Relaxed crystal structures

Al2HfO5 (Cmcm), relaxed in PBE0:
{"group": "Cmcm", "cell": {"a": 3.636, "b": 9.507, "c": 10.229}, "sites": [["Al", "8f", 0, 0.1368, 0.0467], ["Hf", "4c", 0, 0.8123, 0.25], ["O", "4c", 0, 0.2234, 0.25], ["O", "8f", 0, 0.04, 0.6125], ["O", "8f", 0, 0.3095, 0.562]]}

MgTe2O5 (Pbcn), relaxed in PBE0:
{"group": "Pbcn", "cell": {"a": 7.304, "b": 10.729, "c": 5.973}, "sites": [["Mg", "4c", 0, 0.0586, 0.25], ["Te", "8d", 0.1355, 0.3462, 0.011], ["O", "4c", 0, 0.4365, 0.25], ["O", "8d", 0.1496, 0.065, 0.5503], ["O", "8d", 0.1894, 0.2075, 0.1862]]}

Cd2TeO5 (C2/c), relaxed in PBE0:
{"group": "C2/c", "cell": {"a": 11.205, "b": 5.336, "c": 7.428, "beta": 111.1}, "sites": [["Cd", "8f", 0.1572, 0.4832, 0.3009], ["Te", "4a", 0, 0, 0], ["O", "4e", 0, 0.1327, 0.25], ["O", "8f", 0.0988, 0.2856, -0.0001], ["O", "8f", 0.1536, 0.1862, 0.6157]]}

Bi2O2(TeO3) (Aem2), relaxed in PBE0:
{"group": "Aem2", "cell": {"a": 11.782, "b": 16.646, "c": 5.536}, "sites": [["Bi", "4c", 0.123, 0.25, 0], ["Bi", "4c", 0.3708, 0.25, 0.4752], ["Bi", "8d", 0.1049, 0.0851, 0.4547], ["Te", "8d", 0.3639, 0.0834, 0.9676], ["O", "4a", 0, 0, 0.2657], ["O", "4c", 0.2087, 0.25, 0.339], ["O", "8d", 0.0239, 0.1584, 0.1718], ["O", "8d", 0.2379, 0.0458, 0.1327], ["O", "8d", 0.292, 0.1586, 0.7713], ["O", "8d", 0.427, 0.1503, 0.2042]]}

Bi2TiO5 (Cmc21), relaxed in PBE0:
{"group": "Cmc2_1", "cell": {"a": 16.059, "b": 5.63, "c": 5.647}, "sites": [["Bi", "8b", 0.169, 0.1962, 0], ["Ti", "4a", 0, 0.3066, 0.4291], ["O", "4a", 0, 0.4427, 0.7247], ["O", "8b", 0.0923, 0.1394, 0.3732], ["O", "8b", 0.2413, 0.0465, 0.6981]]}
